Relaxed structures: Ca3CuIn3Si2

One point defect at a time was put into Ca3CuIn3Si2: Si vacancy; Si-on-In antisite; O interstitial. The perfect cell has 27 atoms. Its lattice was held, and the atoms relaxed.

Ca3CuIn3Si2 (P31m), relaxed in r2SCAN:
{"group": "P31m", "cell": {"a": 7.263, "c": 4.414}, "sites": [["Ca", "3c", 0, 0.4158, 0.0001], ["Cu", "1a", 0, 0, 0.9997], ["In", "3c", 0, 0.7538, 0.5001], ["Si", "2b", "1/3", "2/3", 0.4999]]}

Ca3CuIn3Si2 (P31m), relaxed in PBEsol:
{"group": "P31m", "cell": {"a": 7.201, "c": 4.362}, "sites": [["Ca", "3c", 0, 0.4159, 0.0001], ["Cu", "1a", 0, 0, 0.9998], ["In", "3c", 0, 0.7538, 0.5001], ["Si", "2b", "1/3", "2/3", 0.4999]]}

Ca3CuIn3Si2 (P31m), relaxed in r2SCAN+D3(BJ):
{"group": "P31m", "cell": {"a": 7.214, "c": 4.381}, "sites": [["Ca", "3c", 0, 0.584, 0.9999], ["Cu", "1a", 0, 0, 0.0002], ["In", "3c", 0, 0.2464, 0.4999], ["Si", "2b", "1/3", "2/3", 0.5001]]}

A neutral Si vacancy in Ca3CuIn3Si2 (P31m), 27-atom cell, relaxed in r2SCAN:
{"group": "R3", "cell": {"a": 12.58, "c": 13.241}, "sites": [["Ca", "9b", 0.192, 0.4698, 0.9952], ["Ca", "9b", 0.1922, 0.4677, 0.6707], ["Ca", "9b", 0.1934, 0.0566, 0.6669], ["Cu", "9b", 0.0014, 0.6674, 0.6668], ["In", "9b", 0.0769, 0.8286, 0.499], ["In", "9b", 0.08, 0.8275, 0.1663], ["In", "9b", 0.0836, 0.8343, 0.8351], ["Si", "3a", 0, 0, 0.4933], ["Si", "3a", 0, 0, 0.8403], ["Si", "9b", 0.0033, 0.3402, 0.1665]]}

A neutral Si vacancy in Ca3CuIn3Si2 (P31m), 27-atom cell, relaxed in PBEsol:
{"group": "R3", "cell": {"a": 12.473, "c": 13.086}, "sites": [["Ca", "9b", 0.1924, 0.4701, 0.9956], ["Ca", "9b", 0.1925, 0.4682, 0.6703], ["Ca", "9b", 0.1934, 0.0566, 0.667], ["Cu", "9b", 0.0011, 0.6672, 0.6668], ["In", "9b", 0.0772, 0.8286, 0.4992], ["In", "9b", 0.0801, 0.829, 0.1663], ["In", "9b", 0.0835, 0.8338, 0.8349], ["Si", "3a", 0, 0, 0.4938], ["Si", "3a", 0, 0, 0.8397], ["Si", "9b", 0.0029, 0.3301, 0.4999]]}

A neutral Si vacancy in Ca3CuIn3Si2 (P31m), 27-atom cell, relaxed in r2SCAN+D3(BJ):
{"group": "R3", "cell": {"a": 12.494, "c": 13.143}, "sites": [["Ca", "9b", 0.1925, 0.4704, 0.3283], ["Ca", "9b", 0.1925, 0.4684, 0.0043], ["Ca", "9b", 0.1933, 0.0564, 0.0002], ["Cu", "9b", 0.0014, 0.6675, 0.0002], ["In", "9b", 0.077, 0.8286, 0.8325], ["In", "9b", 0.0801, 0.8283, 0.4995], ["In", "9b", 0.0837, 0.8342, 0.1684], ["Si", "3a", 0, 0, 0.1735], ["Si", "3a", 0, 0, 0.8268], ["Si", "9b", 0.0033, 0.3399, 0.4998]]}

A neutral Si-on-In antisite in Ca3CuIn3Si2 (P31m), 27-atom cell, relaxed in r2SCAN:
27
Lattice="7.2631 0 4.4138 -3.6316 6.2901 4.4138 -3.6316 -6.2901 4.4138" pbc="T T T"
In 0.907 -1.53 2.207
In -1.791 0 2.242
In 0.907 1.53 2.207
Ca -1.497 -2.628 4.422
Cu 0.009 0 4.421
Ca 3.039 0 4.428
Ca -1.497 2.628 4.422
Si 0.089 -4.331 6.61
Si -3.621 -2.115 6.621
Si 3.63 -2.096 6.628
In 0.893 -1.574 6.616
In -1.763 0 6.597
In 0.893 1.574 6.616
Si -3.621 2.115 6.621
Si 3.63 2.096 6.628
Si 0.089 4.331 6.61
Ca 2.126 -3.713 8.819
Ca -1.491 -2.597 8.827
Ca -4.242 0 8.794
Ca 2.984 0 8.844
Ca -1.491 2.597 8.827
Ca 2.126 3.713 8.819
Cu -0.106 0 8.931
In 0.877 -1.543 11.039
Si -1.887 0 11.013
In 0.877 1.543 11.039
Cu -0.07 0 13.152

A neutral Si-on-In antisite in Ca3CuIn3Si2 (P31m), 27-atom cell, relaxed in PBEsol:
27
Lattice="7.2014 0 4.3619 -3.6007 6.2366 4.3619 -3.6007 -6.2366 4.3619" pbc="T T T"
In 0.902 -1.518 2.175
In -1.774 0 2.219
In 0.902 1.518 2.175
Ca -1.481 -2.605 4.372
Cu 0.013 0 4.369
Ca 3.019 0 4.371
Ca -1.481 2.605 4.372
Si 0.096 -4.29 6.532
Si -3.598 -2.095 6.541
In 0.88 -1.558 6.544
In -1.758 0 6.519
In 0.88 1.558 6.544
Si -3.598 2.095 6.541
Si 0.096 4.29 6.532
Si 3.599 -2.074 6.553
Si 3.599 2.074 6.553
Ca 2.106 -3.677 8.716
Ca -1.48 -2.584 8.721
Ca -4.201 0 8.696
Ca 2.952 0 8.739
Ca -1.48 2.584 8.721
Ca 2.106 3.677 8.716
Cu -0.122 0 8.826
In 0.864 -1.536 10.908
Si -1.816 0 10.89
In 0.864 1.536 10.908
Cu -0.091 0 12.991

A neutral Si-on-In antisite in Ca3CuIn3Si2 (P31m), 27-atom cell, relaxed in r2SCAN+D3(BJ):
27
Lattice="7.2136 0 4.3811 -3.6068 6.2471 4.3811 -3.6068 -6.2471 4.3811" pbc="T T T"
In 0.902 -1.521 2.188
In -1.779 0 2.226
In 0.902 1.521 2.188
Ca -1.486 -2.611 4.39
Cu 0.011 0 4.388
Ca 3.021 0 4.394
Ca -1.486 2.611 4.39
In -1.755 0 6.548
Si 0.09 -4.298 6.561
Si -3.598 -2.1 6.571
Si 3.606 -2.081 6.58
In 0.885 -1.563 6.569
In 0.885 1.563 6.569
Si -3.598 2.1 6.571
Si 3.606 2.081 6.58
Si 0.09 4.298 6.561
Ca -4.212 0 8.73
Ca 2.11 -3.685 8.755
Ca -1.481 -2.584 8.761
Ca 2.962 0 8.778
Ca -1.481 2.584 8.761
Ca 2.11 3.685 8.755
Cu -0.11 0 8.862
Si -1.858 0 10.933
In 0.87 -1.534 10.957
In 0.87 1.534 10.957
Cu -0.077 0 13.054

A neutral O interstitial in Ca3CuIn3Si2 (P31m), 27-atom cell, relaxed in r2SCAN:
{"group": "R3", "cell": {"a": 12.58, "c": 13.241}, "sites": [["Ca", "9b", 0.1909, 0.1361, 0.3314], ["Ca", "9b", 0.1917, 0.7263, 0.3318], ["Ca", "9b", 0.1939, 0.1391, 0.9961], ["Cu", "9b", 0.0046, 0.3348, 0.0017], ["In", "9b", 0.076, 0.491, 0.1737], ["In", "9b", 0.0821, 0.4986, 0.4975], ["In", "9b", 0.0823, 0.2493, 0.1647], ["O", "3a", 0, 0, 0.3857], ["Si", "3a", 0, 0, 0.1494], ["Si", "3a", 0, 0, 0.5126], ["Si", "3a", 0, 0, 0.8236], ["Si", "9b", 0, 0.6667, 0.4971]]}

A neutral O interstitial in Ca3CuIn3Si2 (P31m), 27-atom cell, relaxed in PBEsol:
{"group": "R3", "cell": {"a": 12.473, "c": 13.086}, "sites": [["Ca", "9b", 0.1917, 0.7262, 0.3319], ["Ca", "9b", 0.1917, 0.1365, 0.3316], ["Ca", "9b", 0.1941, 0.1392, 0.9962], ["Cu", "9b", 0.0045, 0.3348, 0.0015], ["In", "9b", 0.0767, 0.4919, 0.1733], ["In", "9b", 0.082, 0.4984, 0.4976], ["In", "9b", 0.0821, 0.2492, 0.1651], ["O", "3a", 0, 0, 0.3839], ["Si", "3a", 0, 0, 0.1494], ["Si", "3a", 0, 0, 0.5134], ["Si", "3a", 0, 0, 0.8237], ["Si", "9b", 0.0002, 0.6669, 0.1637]]}

A neutral O interstitial in Ca3CuIn3Si2 (P31m), 27-atom cell, relaxed in r2SCAN+D3(BJ):
{"group": "R3", "cell": {"a": 12.494, "c": 13.143}, "sites": [["Ca", "9b", 0.1916, 0.1366, 0.0091], ["Ca", "9b", 0.1917, 0.7262, 0.0096], ["Ca", "9b", 0.1939, 0.1391, 0.6739], ["Cu", "9b", 0.0047, 0.3349, 0.6794], ["In", "9b", 0.0763, 0.4914, 0.8513], ["In", "9b", 0.0821, 0.4987, 0.1752], ["In", "9b", 0.0823, 0.2492, 0.8427], ["O", "3a", 0, 0, 0.0629], ["Si", "3a", 0, 0, 0.1906], ["Si", "3a", 0, 0, 0.5014], ["Si", "3a", 0, 0, 0.8272], ["Si", "9b", 0, 0.6667, 0.8415]]}
